Relaxed structures: amorphous SiO2/HfO2 with an oxide layer of 50% Ag and 50% W

Each slab has the added oxide between SiO2 below and HfO2 above. Learned potentials melted, quenched and relaxed it. DFT then relaxed only its middle, for up to 12 steps.

A slab (Ag4Hf24O110Si24W4), relaxed in r2SCAN:
166
Lattice="10.5 0 0 0 10.5 0 0 0 30" pbc="T T F"
O 7.487 4.775 5.312
O 4.785 4.361 5.421
O 6.222 2.207 5.584
O 9.976 4.324 5.745
O 2.153 3.563 5.781
O 9.567 6.902 5.777
Si 6.265 3.812 5.87
O 1.538 8.068 5.997
O 0.274 1.742 6.071
Si 8.825 5.439 6.074
O 6.051 10.086 6.144
O 8.296 1.01 6.237
O 9.984 9.557 6.166
Si 0.625 3.317 6.315
Si 3.409 4.463 6.304
O 2.889 5.972 6.325
O 4.306 8.141 6.401
Si 10.488 8.053 6.515
Si 6.728 1.001 6.567
Si 9.77 0.587 6.658
Si 2.859 7.511 6.765
Si 5.507 8.925 7.147
O 6.395 3.799 7.49
O 8.242 5.737 7.561
O 6.797 7.999 7.585
O 3.838 4.085 7.838
O 0.604 3.731 7.869
O 6.477 1.127 8.195
O 0.049 7.833 8.166
O 9.853 0.628 8.265
O 2.609 7.785 8.349
Si 7.15 6.618 8.378
Si 5.287 4.387 8.5
O 4.895 9.647 8.465
O 5.663 5.964 8.566
Si 5.632 0.356 9.322
Si 1.105 8 9.42
Si 0.934 3.286 9.494
Si 0.006 0.321 9.663
O 1.184 9.698 9.672
O 7.747 6.962 9.802
O 2.5 2.89 9.912
O 4.408 1.149 10.027
O 5.483 3.804 9.98
O 0.311 1.851 10.123
O 0.312 4.419 10.414
Ag 3.547 9.345 10.429
O 9.271 10.245 10.461
O 6.609 10.394 10.53
O 2.1 7.393 10.634
O 10.261 7.567 10.556
Si 3.369 2.008 10.96
Si 8.764 7.294 11.004
O 3.697 5.401 11.119
Si 7.975 10.053 11.334
Si 4.882 4.34 11.391
Si 3.11 6.78 11.674
Ag 9.362 3.192 11.787
O 8.026 8.525 11.819
O 2.586 0.921 11.903
O 4.193 2.987 11.982
O 8.553 6.04 12.046
O 4.264 7.88 12.174
O 6.002 5.08 12.252
Ag 0.596 5.255 12.4
O 8.241 0.579 12.576
Si 7.382 5.48 13.027
O 0.384 0.132 13.154
O 2.467 6.743 13.197
Si 2.016 0.313 13.324
O 7.947 3.997 13.469
Si 9.422 0.528 13.723
Si 3.519 7.955 13.708
O 2.747 9.404 13.673
O 7.094 6.431 14.274
O 2.233 1.393 14.498
O 9.267 1.858 14.581
O 0.228 5.461 14.556
O 8.871 9.791 14.72
O 4.418 7.469 14.912
O 6.574 1.196 15.106
Hf 7.663 3.106 15.184
O 6.204 4.369 15.742
W 7.437 10.262 15.773
Hf 5.96 6.446 15.926
O 1.375 3.357 16.037
O 6.48 8.836 16.005
W 0.219 4.659 16.1
W 2.263 1.276 16.421
O 9.027 3.977 16.353
O 2.744 10.143 16.46
O 3.592 2.115 17.18
O 8.025 0.469 17.281
O 0.718 5.807 17.392
O 4.332 6.084 17.422
O 0.77 1.238 17.516
Ag 5.589 3.008 17.453
O 7.133 6.462 17.526
O 2.614 4.534 19.124
W 4.039 5.814 19.133
O 6.125 9.684 19.064
O 9.458 4.58 19.186
O 5.726 4.795 19.231
O 9.469 7.059 19.175
O 9.375 9.745 19.19
O 2.026 9.893 19.186
Hf 7.593 0.456 19.333
Hf 7.797 5.89 19.273
Hf 0.444 0.55 19.395
O 6.576 2.168 19.435
Hf 0.656 5.991 19.486
O 2.527 7.004 19.463
O 9.126 1.657 20.006
O 4.913 7.154 19.99
O 0.962 2.255 20.402
Hf 5.756 3.399 20.744
O 7.522 7.351 20.684
Hf 9.348 8.457 20.719
Hf 2.289 8.746 20.686
Hf 5.884 8.734 20.723
O 4.137 2.231 20.76
Hf 2.567 3.332 20.806
Hf 9.572 3.384 20.75
O 0.618 7.442 20.948
O 7.682 4.409 21.122
O 0.705 4.708 21.178
O 4.118 4.811 21.2
O 7.627 9.962 21.214
O 4.096 9.577 21.255
O 0.566 9.952 21.261
O 2.389 3.486 22.875
O 5.891 3.483 22.873
O 9.386 3.485 22.872
O 2.393 8.736 22.879
O 5.887 8.734 22.873
O 9.388 8.734 22.875
O 2.389 0.763 23.071
O 5.887 0.762 23.072
O 9.388 0.761 23.069
O 2.389 6.014 23.069
O 5.889 6.011 23.067
O 9.389 6.013 23.07
Hf 0.638 4.901 23.357
Hf 4.139 4.899 23.355
Hf 7.638 4.899 23.356
Hf 4.138 10.149 23.361
Hf 7.636 10.149 23.357
Hf 0.638 10.15 23.36
Hf 2.389 2.236 24.459
Hf 5.888 2.237 24.46
Hf 9.387 2.237 24.457
Hf 2.39 7.485 24.461
Hf 5.889 7.486 24.457
Hf 9.389 7.486 24.46
O 0.635 3.533 24.831
O 4.14 3.531 24.831
O 7.638 3.533 24.834
O 0.638 8.782 24.835
O 4.142 8.781 24.837
O 7.636 8.782 24.832
O 0.638 1.091 24.884
O 4.136 1.09 24.886
O 7.639 1.091 24.882
O 0.64 6.34 24.884
O 4.14 6.338 24.882
O 7.639 6.34 24.881

A slab (Ag4Hf24O110Si24W4), relaxed in r2SCAN:
166
Lattice="10.5 0 0 0 10.5 0 0 0 30" pbc="T T F"
O 8.751 1.072 5.376
O 0.899 1.515 5.493
O 9.747 3.645 5.584
O 7.981 8.925 5.654
O 6.188 0.344 5.854
O 3.649 1.097 5.908
O 9.071 6.394 5.86
Si 9.928 2.061 5.964
Si 7.746 10.481 6.093
O 7.373 4.471 6.233
Si 8.949 4.845 6.365
Si 2.13 1.106 6.492
Si 8.864 7.868 6.535
O 10.311 8.581 6.614
Si 5.07 1.144 6.706
O 5.533 2.681 6.873
O 1.906 10.106 7.068
Si 6.373 3.944 7.383
O 9.815 1.931 7.593
O 2.064 2.247 7.625
O 8.029 0.079 7.699
O 5.334 5.141 7.724
Si 0.784 9.171 7.751
O 9.45 4.824 7.922
O 8.181 7.773 8.02
O 4.922 0.519 8.206
O 1.421 7.861 8.437
Si 9.256 0.728 8.532
O 7.304 3.575 8.677
O 10.433 10.126 8.763
O 3.167 4.187 8.873
Si 4.35 5.271 8.992
Si 2.384 2.801 9.088
O 3.718 6.763 9.072
Si 8.501 4.56 9.225
Si 7.774 7.502 9.502
Si 2.231 7.258 9.698
O 3.2 1.569 9.848
O 7.91 5.937 9.821
O 6.256 7.948 9.76
Si 4.654 0.793 9.864
O 8.656 1.226 9.922
O 1.056 3.05 9.885
O 5.229 5.039 10.284
O 1.636 5.91 10.406
O 8.763 8.444 10.357
O 9.304 4.012 10.499
O 5.518 1.91 10.72
O 4.863 9.843 10.734
O 1.921 8.33 10.948
Si 0.133 3.36 11.129
Si 5.705 8.456 11.192
Si 8.759 1.408 11.526
Si 4.931 5.454 11.806
O 10.219 2.003 11.86
O 4.996 7.111 11.893
Si 8.61 8.922 11.891
O 7.622 2.415 12.048
Si 1.87 5.489 11.975
Si 6.012 2.612 12.141
O 0.857 4.269 12.239
O 3.406 5.058 12.226
O 7.009 8.652 12.188
O 8.73 10.481 12.227
Si 1.114 8.188 12.406
O 5.864 4.275 12.463
O 9.975 8.27 12.509
O 1.477 6.701 12.945
O 5.399 1.913 13.446
O 1.729 9.266 13.424
Ag 8.555 4.471 13.726
O 9.112 2.369 14.278
Ag 3.618 2.707 14.261
O 7.447 6.301 14.461
Si 1.685 9.671 14.991
O 0.674 0.468 15.082
O 2.004 3.726 15.069
Ag 6.34 2.943 15.224
O 8.343 10.34 15.175
W 9.481 1.135 15.432
O 3.208 10.199 15.356
O 10.012 4.974 15.625
O 1.292 8.563 16.052
W 7.368 6.155 16.208
W 1.097 4.634 16.276
Ag 6.753 9.617 16.329
O 7.257 4.4 16.562
O 1.982 6.141 16.668
O 5.795 6.938 16.663
O 8.687 7.198 16.898
O 5.033 1.498 16.992
O 9.138 1.915 17.005
W 3.698 0.219 17.082
O 2.309 1.42 17.148
O 4.93 9.31 17.454
O 0.966 3.675 17.809
Hf 1.598 7.798 17.906
O 2.672 9.501 18.258
O 10.454 8.967 18.517
O 7.177 0.912 18.705
O 0.196 6.427 18.729
Hf 5.477 7.586 18.653
O 7.215 8.763 18.713
O 7.17 6.25 18.76
O 3.541 6.813 18.812
Hf 5.442 2.102 18.99
Hf 8.936 7.663 18.966
O 3.741 0.944 19.061
O 0.161 1.341 19.065
Hf 8.773 2.185 19.051
Hf 2.014 2.263 19.055
O 4.01 3.573 19.137
O 6.901 3.378 19.404
O 9.207 3.939 19.947
Hf 3.505 5.267 20.203
O 5.198 8.958 20.242
O 1.787 3.877 20.275
Hf 7.331 5.063 20.306
Hf 0.267 5.192 20.306
Hf 0.13 10.144 20.273
Hf 7.087 10.105 20.285
Hf 3.371 9.904 20.387
O 8.895 9.053 20.54
O 5.411 5.999 20.649
O 1.707 8.928 20.566
O 8.928 6.365 20.74
O 1.944 1.015 20.777
O 5.567 1.121 20.78
O 8.77 1.079 20.754
O 1.905 6.311 20.862
O 0.148 5.136 22.425
O 3.64 5.129 22.422
O 7.142 5.13 22.42
O 0.141 10.386 22.42
O 3.642 10.381 22.418
O 7.146 10.379 22.418
O 0.144 2.414 22.611
O 3.643 2.407 22.615
O 7.145 2.406 22.614
O 0.145 7.662 22.614
O 3.643 7.655 22.617
O 7.145 7.656 22.615
Hf 1.891 1.295 22.9
Hf 5.393 1.293 22.902
Hf 8.895 1.294 22.904
Hf 1.893 6.543 22.909
Hf 5.393 6.543 22.905
Hf 8.896 6.545 22.904
Hf 0.144 3.879 24.006
Hf 3.643 3.878 24.006
Hf 7.144 3.878 24.004
Hf 0.145 9.132 24.004
Hf 3.644 9.129 24.002
Hf 7.146 9.129 24.003
O 1.892 2.73 24.43
O 5.394 2.73 24.428
O 8.896 2.73 24.431
O 1.894 5.173 24.385
O 5.392 5.171 24.378
O 8.891 5.172 24.376
O 1.894 7.983 24.433
O 5.394 7.981 24.429
O 8.895 7.981 24.431
O 1.892 10.424 24.373
O 5.393 10.422 24.375
O 8.892 10.422 24.379

A slab (Ag4Hf24O110Si24W4), relaxed in r2SCAN:
166
Lattice="10.5 0 0 0 10.5 0 0 0 30" pbc="T T F"
O 8.5 3.417 5.156
O 6.526 1.433 5.675
Si 7.221 2.867 6.076
O 3.839 0.305 6.244
O 5.876 3.805 6.289
Si 9.366 3.855 6.546
Si 5.399 0.698 6.641
O 9.153 5.465 6.698
O 0.466 3.497 6.766
O 6.089 9.77 6.909
O 1.533 9.385 7.095
Si 2.679 0.043 7.392
O 8.234 2.994 7.428
O 3.312 3.668 7.389
O 7.688 7.738 7.486
O 1.906 1.447 7.624
Si 4.943 3.433 7.599
Si 1.785 3.06 7.691
O 5.182 1.82 7.831
Si 8.811 6.591 7.819
O 10.291 7.312 8.011
Si 6.584 8.789 8.076
Si 1.046 8.331 8.274
O 2.461 7.602 8.718
O 5.242 8.067 8.699
O 3.459 9.999 8.738
O 5.672 4.279 8.779
O 8.081 5.749 9.016
O 7.314 9.8 9.125
O 1.367 3.552 9.187
Si 3.756 8.474 9.27
O 0.505 9.265 9.488
Si 6.969 4.702 9.708
O 7.894 3.484 10.232
Si 2.015 4.166 10.584
O 2.213 5.797 10.726
Si 7.779 9.884 10.69
O 3.552 3.619 10.789
O 3.552 8.242 10.85
O 8.009 0.948 10.861
O 5.98 5.007 11.046
O 9.095 9.047 11.067
Si 0.189 9.222 11.063
O 5.791 2.374 11.279
Si 7.486 2.377 11.365
Si 2.422 7.201 11.51
Si 4.974 3.784 11.572
O 0.943 7.887 11.634
O 0.944 3.665 11.655
Ag 4.836 0.317 11.834
O 6.694 9.311 11.772
O 0.622 10.495 11.937
O 7.97 7.098 12.717
O 7.956 2.661 12.841
Ag 7.95 4.903 13.035
O 2.999 7.054 12.98
Si 7.029 8.289 13.093
O 4.742 3.852 13.168
Si 0.863 3.603 13.3
Ag 10.123 6.549 13.378
Si 0.856 0.405 13.522
O 5.514 7.876 13.507
O 0.947 2.004 13.638
O 2.277 4.308 13.735
O 10.188 4.426 13.944
O 2.212 10.127 13.956
O 4.97 0.306 14.146
Si 4.14 7.302 14.102
O 7.706 9.217 14.286
Ag 6.934 1.599 14.427
Si 3.743 4.4 14.352
O 10.052 10.395 14.37
O 4.278 5.862 14.755
O 6.819 4.681 15.041
O 3.605 8.353 15.206
Si 8.948 9.62 15.252
W 3.737 10.242 15.255
O 2.769 1.187 15.775
O 3.721 3.652 15.769
O 9.775 8.241 15.815
O 5.966 2.441 16.384
O 0.655 3.013 16.644
W 6.586 4.044 16.614
O 8.406 10.383 16.563
O 4.599 10.219 16.851
Hf 2.578 2.674 16.993
O 8.482 3.797 17.104
O 0.912 0.245 17.34
O 5.403 5.265 17.312
O 8.497 6.229 17.264
O 0.715 6.09 17.432
W 9.886 7.333 17.417
Si 9.851 3.036 17.538
O 9.357 1.754 18.379
O 8.898 8.473 18.496
O 3.03 1.283 18.564
O 0.845 8.425 18.568
Hf 8.214 10.461 18.581
O 6.536 1.184 18.741
O 2.939 3.883 18.737
O 6.439 9.204 18.806
Hf 4.853 0.014 18.941
O 6.6 3.837 18.907
O 10.259 3.892 18.921
W 1.436 10.34 18.942
O 3.13 6.364 18.995
O 3.079 9.337 18.965
Hf 8.328 5.041 19.099
Hf 4.909 5.344 19.297
Hf 1.358 5.406 19.36
O 6.899 6.301 19.575
O 9.803 6.381 19.553
O 10.109 10.303 19.65
O 1.298 1.431 20.198
Hf 6.54 2.432 20.389
Hf 3.043 2.612 20.365
Hf 3.067 7.86 20.437
Hf 6.482 8.064 20.447
Hf 10.188 8.257 20.395
O 4.743 1.45 20.498
Hf 9.914 2.283 20.452
O 8.216 1.29 20.656
O 4.82 6.807 20.709
O 8.417 3.9 20.822
O 4.757 3.973 20.814
O 1.371 6.781 20.79
O 4.829 9.309 20.833
O 1.415 3.95 20.892
O 8.29 8.927 20.94
O 1.454 9.294 20.935
O 3.088 2.786 22.545
O 6.584 2.79 22.548
O 10.09 2.794 22.543
O 3.089 8.038 22.536
O 6.589 8.041 22.54
O 10.088 8.043 22.544
O 3.09 0.065 22.738
O 6.591 0.069 22.733
O 10.09 0.07 22.73
O 3.088 5.312 22.732
O 6.59 5.316 22.735
O 10.088 5.32 22.741
Hf 1.336 4.201 23.027
Hf 4.839 4.197 23.026
Hf 8.339 4.204 23.029
Hf 1.339 9.452 23.022
Hf 4.84 9.451 23.023
Hf 8.34 9.453 23.023
Hf 3.09 1.535 24.129
Hf 6.59 1.535 24.128
Hf 10.091 1.537 24.125
Hf 3.09 6.785 24.12
Hf 6.59 6.788 24.123
Hf 10.09 6.79 24.129
O 1.335 2.829 24.501
O 4.835 2.83 24.505
O 8.341 2.829 24.499
O 4.839 5.639 24.546
O 1.341 8.081 24.495
O 4.838 8.08 24.494
O 8.339 8.082 24.497
O 1.338 0.387 24.551
O 4.842 0.388 24.55
O 8.34 0.387 24.551
O 1.341 5.639 24.552
O 8.337 5.64 24.557

A slab (Ag4Hf24O110Si24W4), relaxed in r2SCAN:
166
Lattice="10.5 0 0 0 10.5 0 0 0 29" pbc="T T F"
O 1.021 2.878 5.04
O 8.848 3.365 5.02
O 9.662 0.844 5.171
O 3.728 3.622 5.206
O 1.872 5.429 5.227
O 8.555 5.945 5.25
O 8.934 8.699 5.168
O 5.6 1.878 5.508
O 6.349 4.383 5.502
Si 10.038 2.383 5.56
Si 2.183 3.877 5.636
Si 7.954 4.515 5.766
O 3.03 7.819 5.854
Si 8.817 10.15 5.902
Si 5.149 3.364 5.954
Si 9.135 7.288 5.969
O 4.617 9.996 6.023
O 7.244 10.468 6.019
O 0.26 7.228 6.147
Si 1.817 6.752 6.182
Si 5.798 0.552 6.399
Si 4.233 8.568 6.689
O 5.679 7.827 6.884
O 10.024 2.492 7.188
O 2.139 3.711 7.257
O 8.223 7.359 7.328
O 8.171 4.303 7.382
O 9.385 9.998 7.404
O 4.959 3.397 7.582
O 2.187 6.271 7.694
O 5.723 0.973 7.981
Si 9.48 3.697 8.13
Si 6.803 7.678 8.053
O 0.044 4.913 8.233
O 3.749 8.803 8.203
O 1.15 9.013 8.201
Si 1.66 4.864 8.289
Si 5.298 2.312 8.736
Si 10.202 9.527 8.685
O 6.415 6.321 8.92
O 6.901 8.873 9.13
Si 2.466 8.876 9.184
O 10.012 0.479 9.608
O 6.517 2.883 9.576
O 9.352 3.102 9.578
O 2.243 4.443 9.716
O 4.185 1.767 9.777
O 9.641 8.524 9.811
O 2.086 7.661 10.179
O 2.805 10.107 10.18
Si 6.004 5.904 10.447
Si 9.619 1.803 10.509
O 4.485 5.354 10.56
Si 4.078 0.441 10.732
Si 6.518 8.818 10.715
O 5.424 9.997 10.897
Si 6.959 3.126 11.11
Si 3.055 4.777 11.077
O 7.036 4.795 11.115
O 5.985 7.368 11.185
O 8.174 2.027 11.375
Si 9.555 8.804 11.435
O 0.253 2.074 11.606
O 7.889 8.955 11.648
Si 1.561 7.273 11.668
O 2.032 5.75 11.897
O 10.461 7.505 11.913
O 3.325 3.566 12.087
O 3.822 1.006 12.213
O 5.836 2.704 12.18
O 10.036 10.031 12.341
Si 4.326 2.483 12.757
O 2.418 8.127 12.759
Hf 0.021 1.277 13.413
O 4.455 6.433 13.405
Ag 7.839 9.677 13.879
O 1.655 1.611 14.19
O 4.344 2.43 14.348
O 9.363 2.772 14.304
W 3.368 7.421 14.254
Ag 3.349 0.33 14.76
O 0.728 4.939 14.903
O 4.384 8.794 14.912
O 1.402 8.238 15.05
O 6.217 4.032 15.095
O 10.139 10.371 15.122
Ag 6 1.422 15.421
W 9.767 4.172 15.393
O 8.454 5.414 15.508
O 6.195 6.895 15.616
Ag 2.578 3.218 15.677
O 3.085 6.373 15.69
O 7.266 9.909 15.941
W 0.678 9.367 16.166
W 6.54 5.231 16.26
Hf 5.77 8.688 16.527
O 1.916 10.49 16.873
O 9.902 3.582 17.067
O 5.045 5.17 17.389
O 9.94 8.691 17.366
O 4.816 10.484 17.45
O 7.111 1.292 17.698
O 2.467 4.367 17.693
O 7.404 4.427 17.74
O 1.845 7.985 17.676
O 9.663 0.992 17.842
Hf 3.074 6.279 17.787
O 7.301 8.118 17.794
O 4.407 7.919 17.864
Hf 8.235 10.047 17.851
Hf 8.409 2.714 18.338
Hf 3.213 9.528 18.302
Hf 5.657 0.964 19.318
O 1.668 2.309 19.325
O 1.446 6.121 19.317
Hf 0.385 7.884 19.302
Hf 5.636 4.442 19.354
Hf 0.402 0.911 19.456
O 1.514 9.687 19.516
O 6.929 9.938 19.491
O 6.78 2.748 19.638
Hf 2.218 4.174 19.625
O 3.891 5.622 19.693
O 4.214 2.878 19.831
O 6.557 6.097 19.816
O 9.209 6.79 19.755
Hf 7.389 7.77 19.769
O 9.422 9.541 19.791
O 9.526 2.523 19.919
O 4.21 10.048 19.92
O 0.3 0.954 21.506
O 5.553 0.957 21.525
O 0.301 4.449 21.509
O 5.551 4.456 21.524
O 0.301 7.955 21.507
O 5.554 7.951 21.524
O 3.025 0.953 21.712
O 8.272 0.95 21.709
O 3.027 4.45 21.715
O 8.272 4.452 21.703
O 3.028 7.955 21.714
O 8.273 7.95 21.7
Hf 4.143 2.701 22.011
Hf 9.39 2.702 21.987
Hf 4.144 6.203 22.008
Hf 9.391 6.201 21.987
Hf 4.141 9.704 22.007
Hf 9.389 9.701 21.986
Hf 6.808 0.949 23.107
Hf 1.548 0.951 23.095
Hf 1.553 4.448 23.097
Hf 6.808 4.451 23.104
Hf 6.81 7.948 23.102
Hf 1.552 7.952 23.095
O 0.258 2.7 23.462
O 2.7 2.699 23.532
O 5.514 2.705 23.484
O 7.956 2.702 23.52
O 0.259 6.202 23.462
O 2.699 6.201 23.524
O 5.513 6.202 23.484
O 7.957 6.201 23.518
O 0.257 9.707 23.461
O 2.698 9.701 23.528
O 5.512 9.704 23.479
O 7.956 9.695 23.52

A slab (Ag4Hf24O110Si24W4), relaxed in r2SCAN:
166
Lattice="10.5 0 0 0 10.5 0 0 0 30" pbc="T T F"
O 0.013 8.662 5.246
O 0.058 4.29 5.254
O 8.322 10.027 5.324
O 9.067 2.102 5.362
O 1.52 6.485 5.496
O 8.272 7.332 5.519
O 6.614 1.457 5.643
O 2.605 4.09 5.619
O 2.578 8.879 5.585
O 8.034 4.657 5.716
Si 9.26 3.594 5.923
Si 9.034 8.709 5.895
Si 8.101 0.973 5.998
Si 1.323 4.971 5.993
Si 1.286 8.006 5.974
O 4.821 10.1 6.009
O 4.25 2.17 6.103
O 4.728 7.453 6.14
O 4.949 4.838 6.441
Si 3.943 8.838 6.436
Si 5.319 1.043 6.499
Si 3.852 3.66 6.531
Si 8.076 6.075 6.523
Si 5.199 6.271 7.146
O 6.773 6.34 7.407
O 9.481 3.463 7.54
O 9.126 8.83 7.52
O 8.233 0.871 7.621
O 1.112 4.947 7.621
O 9.29 6.03 7.604
O 1.049 8.034 7.586
O 3.565 8.89 8.015
O 5.707 0.946 8.089
O 3.523 3.583 8.091
Si 10.117 4.784 8.244
Si 10.39 8.672 8.522
O 4.507 6.543 8.593
Si 7.152 0.854 8.84
O 1.491 1.993 8.868
O 0.329 10.111 9.092
Si 3.864 7.886 9.236
Si 2.77 2.949 9.347
O 7.389 2.126 9.819
O 9.998 4.677 9.812
O 10.056 7.71 9.772
O 7.383 10.057 9.842
Si 0.741 0.955 9.861
O 3.791 1.893 10.076
O 2.588 7.478 10.131
O 4.853 8.736 10.217
O 9.909 1.631 10.48
O 2.354 4.026 10.459
Si 8.464 2.067 11.032
O 1.745 0.606 11.1
Si 9.718 4.631 11.398
Si 9.93 7.623 11.38
Si 7.652 9.834 11.438
Si 3.17 1.338 11.466
O 8.537 3.534 11.712
Si 2.439 7.263 11.747
O 9.334 6.161 11.813
O 8.861 8.806 11.794
Si 4.698 9.219 11.754
O 4.19 0.227 12.049
O 7.985 0.839 12.049
O 0.903 7.77 12.068
O 0.501 4.049 12.15
Si 2.171 4.141 12.171
O 2.686 5.744 12.184
O 6.304 9.279 12.238
O 2.899 2.602 12.439
O 3.631 8.191 12.419
O 2.071 4.205 13.968
Ag 0.684 2.394 14.113
O 1.153 0.278 14.484
Ag 6.82 9.954 14.466
O 9.366 3.852 14.903
O 2.736 7.164 14.903
Ag 8.504 1.826 14.972
O 4.937 8.888 14.996
Hf 2.232 5.273 15.519
O 4.441 5.596 15.621
W 4.279 7.517 15.868
O 0.577 8.473 16.124
W 1.022 10.196 16.124
O 7.77 0.2 16.25
O 7.054 4.262 16.445
W 8.845 4.641 16.449
O 0.406 5.671 16.386
O 10.154 0.563 16.862
O 8.57 6.461 16.894
O 5.836 7.123 17.025
O 2.526 0.09 17.061
O 2.879 4.251 17.11
O 3.281 7.884 17.309
Hf 5.274 4.843 17.377
Hf 10.458 7.204 17.712
O 9.449 3.77 17.8
O 8.987 8.754 17.841
W 8.376 0.074 17.962
O 7.482 1.633 18.414
O 4.92 3.262 18.529
Hf 7.307 7.383 18.477
O 1.218 8.588 18.831
O 6.935 9.536 18.775
O 6.541 5.474 18.895
O 3.981 5.782 18.869
O 2.042 2.095 18.999
Hf 2.958 0.277 19.074
Hf 2.437 4.103 19.07
O 1.263 5.979 19.088
O 9.666 0.553 19.296
Hf 2.84 7.448 19.305
O 9.168 6.729 19.367
O 4.001 9.082 19.524
O 4.676 0.922 19.838
Hf 6.156 2.259 19.782
O 0.602 3.754 20.14
O 6.189 7.538 20.273
Hf 0.401 1.759 20.384
Hf 5.256 5.572 20.531
Hf 10.111 5.505 20.648
Ag 0.033 8.872 20.599
Hf 5.744 9.556 20.59
O 1.888 0.252 20.784
O 3.398 4.264 20.899
O 6.967 0.658 20.967
O 6.137 3.815 21.003
O 8.677 4.332 21.174
O 3.398 6.999 21.216
O 9.563 1.632 21.948
O 1.517 2.226 22.201
O 4.467 9.885 22.184
O 1.15 5.494 22.258
O 9.45 6.544 22.378
O 9.622 9.374 22.434
O 6.033 5.758 22.495
O 6.938 9.132 22.576
Hf 2.541 3.927 22.74
Hf 7.967 0.478 22.843
Hf 2.826 0.581 22.776
Hf 7.525 4.239 22.761
O 6.83 2.317 22.916
Hf 2.433 7.188 22.998
O 1.975 9.157 23.112
O 3.853 2.477 23.267
Hf 8.104 7.661 23.523
Hf 0.024 2.163 23.686
O 3.469 5.383 23.746
O 9.158 3.658 23.808
Hf 10.313 5.471 23.903
Hf 5.312 9.297 23.979
Hf 0.197 9.441 24.145
O 8.035 5.734 24.21
O 4.016 7.711 24.205
O 1.345 0.713 24.297
Hf 5.439 2.068 24.349
O 1.121 3.851 24.329
Hf 5.323 5.971 24.31
O 9.347 0.619 24.352
O 0.896 7.13 24.389
O 4.118 0.36 24.509
O 6.631 0.378 24.469
O 6.401 7.684 24.742
O 5.77 4.018 24.824
O 9.163 8.419 24.916
